Relaxed crystal structures

Ca2NiGe6 (C2/m), relaxed in r2SCAN:
{"group": "C2/m", "cell": {"a": 7.888, "b": 8.098, "c": 11.27, "beta": 100.34}, "sites": [["Ca", "8j", 0.0827, 0.249, 0.3296], ["Ni", "4i", 0.3049, 0, 0.213], ["Ge", "8j", 0.2782, 0.2681, 0.111], ["Ge", "4i", 0.0087, 0, 0.1123], ["Ge", "4i", 0.549, 0, 0.1123], ["Ge", "4i", 0.3585, 0, 0.4282], ["Ge", "4i", 0.8566, 0, 0.4375]]}

CaCoGe3 (I4mm), relaxed in r2SCAN:
{"group": "I4mm", "cell": {"a": 4.266, "c": 9.791}, "sites": [["Ca", "2a", 0, 0, 0], ["Co", "2a", 0, 0, 0.6565], ["Ge", "2a", 0, 0, 0.4276], ["Ge", "4b", 0, 0.5, 0.2516]]}

CaFe2Ge2 (I4/mmm), relaxed in r2SCAN:
{"group": "I4/mmm", "cell": {"a": 3.927, "c": 11.04}, "sites": [["Ca", "2a", 0, 0, 0], ["Fe", "4d", 0, 0.5, 0.25], ["Ge", "4e", 0, 0, 0.3825]]}

Ca4Pd3Si13 (P4mm), relaxed in r2SCAN:
{"group": "P4mm", "cell": {"a": 6.043, "c": 9.719}, "sites": [["Ca", "1a", 0, 0, 0], ["Ca", "1b", 0.5, 0.5, 0.0055], ["Ca", "2c", 0.5, 0, 0.4916], ["Pd", "1b", 0.5, 0.5, 0.6332], ["Pd", "2c", 0.5, 0, 0.1349], ["Si", "1a", 0, 0, 0.636], ["Si", "1a", 0, 0, 0.387], ["Si", "1b", 0.5, 0.5, 0.3875], ["Si", "2c", 0.5, 0, 0.8858], ["Si", "4d", 0.2519, 0.2519, 0.2535], ["Si", "4d", 0.256, 0.256, 0.7538]]}

Ca4Ni3Ge12 (P4mm), relaxed in r2SCAN:
{"group": "P4mm", "cell": {"a": 6.018, "c": 9.87}, "sites": [["Ca", "1a", 0, 0, 0.0068], ["Ca", "1b", 0.5, 0.5, 0], ["Ca", "2c", 0.5, 0, 0.4974], ["Ni", "1b", 0.5, 0.5, 0.6485], ["Ni", "2c", 0.5, 0, 0.1494], ["Ge", "1a", 0, 0, 0.422], ["Ge", "1b", 0.5, 0.5, 0.4141], ["Ge", "2c", 0.5, 0, 0.9164], ["Ge", "4d", 0.248, 0.248, 0.2518], ["Ge", "4d", 0.2444, 0.2444, 0.7491]]}
